Relaxed point defects in Sb2Te2Se (R-3m)

Each is one defect in a periodic cell, named by the atoms that it adds and removes. Nearby atoms may have rearranged, and its site needn't be the most stable one. Unless it was free, the lattice is the bulk crystal's, which may come from another functional.

One interstitial Sb atom (Sb21Se10Te20, charge +2, atomic moments summing to 0.5 μB), loosely relaxed in r2SCAN+rVV10:
51
Lattice="-10.4531 3.621 0 -2.0906 6.0351 -11.0321 -2.0906 -8.4491 -11.0321" pbc="T T T"
Sb -6.229 -1.217 -20.325
Te -12.535 0.02 -18.553
Te -8.295 -0.015 -18.584
Te -4.167 -0.019 -18.555
Sb -8.642 2.563 -16.473
Te -10.428 -3.645 -14.613
Te -6.282 -3.646 -14.604
Te -8.389 -0.063 -14.598
Te -12.543 0.003 -14.622
Te -4.178 0.01 -14.571
Te -6.253 3.63 -14.589
Te -10.54 3.669 -14.554
Sb -6.243 -6.048 -12.859
Sb -12.506 -2.385 -12.89
Sb -4.182 -2.428 -12.87
Sb -6.305 1.147 -12.876
Sb -8.352 -2.514 -12.805
Sb -10.486 1.174 -12.811
Sb -8.359 4.871 -12.823
Sb -4.126 4.902 -12.828
Sb -12.702 4.897 -12.687
Se -8.338 -4.823 -11.073
Se -4.15 -4.836 -11.066
Se -10.454 -1.165 -11.088
Se -6.266 -1.209 -11.056
Se -12.539 2.424 -11.067
Se -4.162 2.378 -11.062
Se -6.282 6.039 -11.062
Se -8.362 2.369 -11.03
Se -10.439 6.05 -11.043
Sb -6.214 -3.629 -9.361
Sb -10.516 -3.688 -9.312
Sb -2.039 -3.655 -9.253
Sb -4.153 -0.003 -9.27
Sb -8.332 0.117 -9.32
Sb -10.464 3.614 -9.259
Sb -8.375 7.244 -9.285
Sb -2.075 3.602 -9.212
Sb -6.28 3.662 -9.208
Te -8.343 -2.428 -7.558
Te -4.134 -2.402 -7.537
Te -10.414 1.23 -7.515
Te -6.237 1.23 -7.538
Te -2.074 1.205 -7.498
Te -8.349 4.858 -7.523
Te -4.164 4.85 -7.514
Te -6.261 1.166 -3.579
Te -2.072 1.197 -3.571
Te -10.485 1.192 -3.538
Sb -8.356 2.383 -1.88
Se -10.427 3.622 -0.019

Se in place of one Sb atom (Sb19Se11Te20, charge +1), loosely relaxed in r2SCAN+rVV10:
50
Lattice="-10.4531 3.621 0 -2.0906 6.0351 -11.0321 -2.0906 -8.4491 -11.0321" pbc="T T T"
Sb -6.27 -1.187 -20.286
Te -12.525 0.012 -18.515
Te -8.363 0.004 -18.539
Te -4.181 0.022 -18.505
Te -10.447 -3.604 -14.591
Te -8.414 -0.008 -14.569
Te -10.457 3.615 -14.579
Te -6.26 3.574 -14.591
Te -6.151 -3.548 -14.481
Te -4.201 -0.162 -14.501
Te -12.706 0.06 -14.489
Sb -8.348 4.827 -12.858
Sb -6.253 -6.055 -12.786
Sb -12.57 -2.439 -12.792
Sb -8.384 -2.388 -12.79
Se -4.193 -2.419 -12.835
Sb -10.474 1.227 -12.803
Sb -6.297 1.184 -12.801
Sb -12.527 4.809 -12.801
Sb -4.177 4.802 -12.845
Se -4.173 -4.782 -11.062
Se -6.231 -1.227 -11.065
Se -2.144 -1.23 -11.067
Se -8.364 2.42 -11.067
Se -10.463 6.031 -11.062
Se -12.541 -4.815 -11.046
Se -8.373 -4.831 -11.031
Se -10.444 -1.208 -11.035
Se -4.184 2.407 -11.036
Se -6.266 6.056 -11.047
Sb -8.351 -0.002 -9.266
Sb -4.18 0.007 -9.253
Sb -10.459 3.632 -9.267
Sb -6.261 3.624 -9.257
Sb -2.08 3.627 -9.251
Sb -10.45 -3.611 -9.227
Sb -6.271 -3.613 -9.243
Sb -2.094 -3.615 -9.236
Sb -8.363 7.258 -9.25
Te -8.347 -2.382 -7.499
Te -4.164 -2.4 -7.499
Te -10.415 1.216 -7.528
Te -6.257 1.23 -7.515
Te -2.077 1.226 -7.51
Te -8.376 4.822 -7.524
Te -4.18 4.863 -7.509
Te -10.478 1.162 -3.567
Te -6.254 1.236 -3.559
Te -2.098 1.182 -3.535
Sb -8.362 2.418 -1.82

Sb in place of one Se atom (Sb21Se9Te20, charge -1), loosely relaxed in r2SCAN+rVV10:
50
Lattice="-10.4531 3.621 0 -2.0906 6.0351 -11.0321 -2.0906 -8.4491 -11.0321" pbc="T T T"
Sb -6.267 -1.202 -20.279
Te -12.547 0.005 -18.53
Te -4.168 0.014 -18.524
Te -8.443 0.061 -18.461
Te -10.458 -3.642 -14.584
Te -6.286 -3.639 -14.58
Te -8.386 -0.041 -14.567
Te -4.211 0 -14.57
Te -12.557 0.092 -14.631
Te -6.367 3.524 -14.638
Te -10.474 3.62 -14.571
Sb -8.342 4.813 -12.875
Sb -6.273 -6.065 -12.847
Sb -12.551 -2.429 -12.828
Sb -8.364 -2.43 -12.817
Sb -4.179 -2.422 -12.845
Sb -10.475 1.206 -12.848
Sb -6.295 1.205 -12.832
Sb -12.55 4.832 -12.82
Sb -4.181 4.817 -12.819
Se -8.368 -4.835 -11.028
Se -4.17 -4.839 -11.039
Se -10.444 -1.218 -11.029
Se -6.272 -1.223 -11.03
Se -12.543 2.412 -11.036
Se -8.361 2.426 -11.042
Se -4.19 2.421 -11.044
Se -10.462 6.038 -11.036
Se -6.264 6.037 -11.046
Sb -10.455 -3.614 -9.253
Sb -2.081 -3.626 -9.253
Sb -6.269 3.629 -9.256
Sb -6.292 -3.61 -9.198
Sb -8.339 -0.003 -9.244
Sb -4.16 -0.002 -9.223
Sb -10.457 3.624 -9.231
Sb -2.086 3.628 -9.247
Sb -8.36 7.266 -9.224
Te -4.16 -2.418 -7.496
Te -10.422 1.204 -7.5
Te -6.25 1.242 -7.502
Te -8.351 4.84 -7.494
Te -4.175 4.842 -7.492
Te -8.263 -2.323 -7.434
Te -2.077 1.11 -7.438
Te -6.186 1.138 -3.614
Te -10.463 1.189 -3.551
Te -2.083 1.196 -3.545
Sb -8.362 2.402 -1.798
Sb -10.45 3.617 -0.008

Sb in place of one Te atom (Sb21Se10Te19, charge -1), relaxed in r2SCAN+rVV10:
50
Lattice="-10.4531 3.621 0 -2.0906 6.0351 -11.0321 -2.0906 -8.4491 -11.0321" pbc="T T T"
Sb -6.263 -1.191 -20.299
Te -12.534 0.02 -18.546
Te -8.342 0.01 -18.526
Te -4.166 0.008 -18.523
Te -10.463 -3.638 -14.593
Te -6.267 -3.637 -14.585
Te -12.544 -0.002 -14.578
Te -8.374 -0.013 -14.57
Te -4.195 -0.016 -14.576
Te -10.466 3.601 -14.57
Te -6.29 3.597 -14.57
Sb -6.257 -6.031 -12.831
Sb -12.554 -2.422 -12.836
Sb -8.383 -2.413 -12.797
Sb -4.195 -2.427 -12.827
Sb -10.465 1.191 -12.811
Sb -6.269 1.19 -12.813
Sb -12.552 4.83 -12.817
Sb -8.36 4.827 -12.841
Sb -4.167 4.789 -12.827
Se -8.403 -4.859 -11.085
Se -10.408 -1.231 -11.073
Se -4.179 2.467 -11.086
Se -4.18 -4.832 -11.048
Se -6.273 -1.211 -11.039
Se -12.537 2.415 -11.035
Se -8.358 2.416 -11.034
Se -10.452 6.033 -11.04
Se -6.268 6.038 -11.037
Sb -10.438 -3.607 -9.276
Sb -8.374 0 -9.265
Sb -10.456 3.626 -9.263
Sb -6.261 3.623 -9.258
Sb -2.092 3.616 -9.261
Sb -8.35 7.263 -9.265
Sb -6.191 -3.565 -9.142
Sb -2.16 -3.562 -9.139
Sb -4.179 -0.078 -9.142
Te -8.356 -2.396 -7.491
Te -10.438 1.233 -7.486
Te -6.272 1.215 -7.492
Te -2.067 1.221 -7.491
Te -8.345 4.847 -7.512
Te -4.162 4.844 -7.508
Sb -4.174 -2.397 -7.393
Te -10.474 1.175 -3.56
Te -6.278 1.191 -3.56
Te -2.094 1.216 -3.558
Sb -8.335 2.427 -1.793
Se -10.454 3.622 -0.014

Te in place of one Sb atom (Sb37Se19Te39, charge +1), relaxed in r2SCAN+rVV10:
95
Lattice="-4.1812 -9.6561 11.0321 -10.4531 -1.207 -11.0321 6.2718 -8.4491 -11.0321" pbc="T T T"
Te -6.242 -10.842 -14.536
Te -2.113 -10.842 -14.545
Te -4.186 -7.261 -14.548
Sb -6.284 -13.306 -12.806
Sb -2.097 -13.304 -12.81
Te -4.188 -9.658 -12.782
Sb -8.395 -9.649 -12.803
Sb 0.015 -9.647 -12.814
Sb -6.301 -6.021 -12.812
Sb -2.08 -6.021 -12.811
Se -6.275 -15.69 -11.027
Se -8.366 -12.072 -11.023
Se -4.184 -12.064 -11.045
Se -0.004 -12.07 -11.026
Se -6.27 -8.453 -11.043
Se -2.105 -8.457 -11.049
Se 2.082 -8.453 -11.029
Se 6.267 -8.452 -11.028
Se -8.365 -4.831 -11.029
Se -4.186 -4.828 -11.023
Sb -6.272 -18.113 -9.23
Sb -8.367 -14.482 -9.232
Sb -4.181 -14.491 -9.224
Sb -6.277 -10.864 -9.217
Sb -2.088 -10.87 -9.219
Sb 2.089 -10.868 -9.231
Sb -8.366 -7.236 -9.224
Sb -4.177 -7.236 -9.219
Sb 0.001 -7.239 -9.228
Sb 4.187 -7.241 -9.231
Sb -10.46 -3.619 -9.23
Sb -6.268 -3.617 -9.233
Te -8.375 -16.904 -7.485
Te -4.189 -16.893 -7.489
Te -10.468 -13.288 -7.487
Te -6.284 -13.284 -7.481
Te -2.099 -13.285 -7.48
Te 2.086 -13.29 -7.485
Te -8.371 -9.664 -7.482
Te -4.188 -9.663 -7.477
Te -0.008 -9.663 -7.482
Te 4.173 -9.669 -7.482
Te 2.069 -6.051 -7.49
Te -10.451 -6.05 -7.487
Te -6.275 -6.038 -7.483
Te -2.098 -6.038 -7.479
Te -8.369 -2.422 -7.485
Te -4.19 -2.414 -7.487
Te -4.171 -16.886 -3.533
Te 0.003 -16.888 -3.538
Te -10.448 -13.276 -3.538
Te -6.275 -13.272 -3.537
Te -2.086 -13.268 -3.536
Te 2.092 -13.267 -3.536
Te -12.543 -9.655 -3.538
Te -8.362 -9.657 -3.536
Te 0.005 -9.652 -3.534
Te -4.181 -9.647 -3.539
Te -10.455 -6.041 -3.531
Te -6.273 -6.024 -3.538
Te -2.096 -6.026 -3.536
Te 2.081 -6.024 -3.53
Te -4.184 -2.406 -3.538
Te -0.002 -2.406 -3.536
Sb -2.088 -15.686 -1.796
Sb 2.082 -15.697 -1.794
Sb -12.554 -12.071 -1.794
Sb -8.369 -12.075 -1.789
Sb -4.184 -12.067 -1.795
Sb -0.007 -12.069 -1.789
Sb -10.461 -8.462 -1.795
Sb -6.281 -8.456 -1.793
Sb -2.104 -8.445 -1.794
Sb -4.194 -4.828 -1.792
Sb -0.021 -4.823 -1.795
Sb -2.097 -1.206 -1.795
Se -4.194 -14.486 0
Se -0.002 -14.486 0.007
Se -10.46 -10.864 0.006
Se -6.278 -10.862 0.004
Se -2.096 -10.865 0.004
Se -8.366 -7.234 0
Se -4.182 -7.241 0.004
Se -0.001 -7.247 0.003
Se -2.095 -3.618 0.007
Sb -6.27 -13.273 1.801
Sb -2.09 -13.268 1.798
Sb -8.354 -9.661 1.802
Sb -4.181 -9.656 1.804
Sb -0.004 -9.657 1.801
Sb -6.269 -6.037 1.802
Sb -2.098 -6.038 1.802
Te -4.187 -12.078 3.546
Te -6.279 -8.455 3.549
Te -2.099 -8.456 3.546
